Relaxed structures: P-62m Pd2Si(11-21) on I4/mcm CuAl2(211)

2 cells of Pd2Si(11-21) on 3 of CuAl2(211), with [11-2-6] along [1-31]; the film is strained by +4.2% and −0.7% in the plane and −1.2% along its normal. The learned potential PET-MAD placed the film on the substrate, for up to three pairs of terminations. DFT then relaxed up to 6 Å on each side of the interface, with the rest of the substrate held and the rest of the film rigid, and the same atoms of each slab alone.

The strained slab of P-62m Pd2Si(11-21) alone (60 Pd and 30 Si atoms), relaxed in r2SCAN+rVV10:
90
Lattice="-6.194 7.5546 0 -8.4042 -7.5546 0 0 0 24" pbc="T T F"
Si -6.498 -5.424 7.03
Pd -6.592 -2.946 7.005
Si -8.134 -0.635 6.994
Si -0.835 -0.635 6.994
Si -5.393 2.131 7.03
Pd -5.487 4.609 7.005
Pd -10.376 0.086 7.054
Pd -3.077 0.086 7.054
Pd -8.928 -5.686 7.248
Pd -9.362 -2.673 7.224
Pd -7.822 1.868 7.248
Pd -8.257 4.881 7.224
Pd -10.485 2.977 7.362
Pd -3.186 2.977 7.362
Si -11.624 -2.143 7.529
Si -4.325 -2.143 7.529
Pd -13.204 -0.21 7.692
Pd -5.904 -0.21 7.692
Si -7.875 -3.952 8.841
Si -6.77 3.603 8.841
Si -9.607 1.331 8.951
Si -2.307 1.331 8.951
Pd -8.018 -1.446 9.325
Pd -6.913 6.108 9.325
Pd -11.986 1.748 9.35
Pd -4.686 1.748 9.35
Pd -5.655 -2.943 9.585
Pd -10.844 -0.89 9.575
Pd -3.545 -0.89 9.575
Pd -4.55 4.612 9.585
Pd -10.171 -3.715 9.685
Pd -9.066 3.839 9.685
Pd -8.551 -6.079 10.008
Pd -7.446 1.476 10.008
Si -13.173 -0.451 10.139
Si -5.874 -0.451 10.139
Si -5.122 -4.379 11.386
Si -9.602 -1.86 11.378
Si -2.303 -1.86 11.378
Pd -9.827 1.006 11.438
Pd -2.528 1.006 11.438
Si -4.017 3.176 11.386
Pd -7.652 -3.705 11.482
Pd -6.547 3.85 11.482
Pd -7.534 -0.782 11.936
Pd -12.616 1.205 11.929
Pd -5.317 1.205 11.929
Pd -6.429 6.773 11.936
Pd -12.121 -1.703 11.982
Pd -4.822 -1.703 11.982
Pd -10.343 -3.922 12.446
Pd -9.238 3.632 12.446
Si -8.759 -5.868 12.488
Si -7.654 1.687 12.488
Si -6.838 -2.377 13.595
Si -11.297 0.116 13.6
Si -3.998 0.116 13.6
Si -5.733 5.178 13.595
Pd -5.372 -4.626 13.859
Pd -9.327 -1.662 13.919
Pd -2.028 -1.662 13.919
Pd -4.267 2.929 13.859
Pd -9.266 1.207 14.236
Pd -1.967 1.207 14.236
Pd -8.135 -4.316 14.258
Pd -13.77 0.398 14.32
Pd -6.471 0.398 14.32
Pd -7.03 3.238 14.258
Pd -12.067 -1.931 14.673
Pd -4.768 -1.931 14.673
Si -10.485 -3.86 14.915
Si -9.38 3.694 14.915
Pd -7.228 -2.371 16.039
Pd -6.123 5.183 16.039
Si -6.924 -5.322 16.094
Si -8.704 -0.23 16.107
Si -1.405 -0.23 16.107
Pd -11.243 0.443 16.07
Pd -3.944 0.443 16.07
Si -5.819 2.233 16.094
Pd -9.408 -5.247 16.555
Pd -4.94 -4.101 16.59
Pd -10.041 -2.173 16.628
Pd -2.741 -2.173 16.628
Pd -8.302 2.308 16.555
Pd -3.835 3.454 16.59
Si -12.363 -1.675 17.038
Si -5.064 -1.675 17.038
Pd -13.859 0.154 17.068
Pd -6.56 0.154 17.068
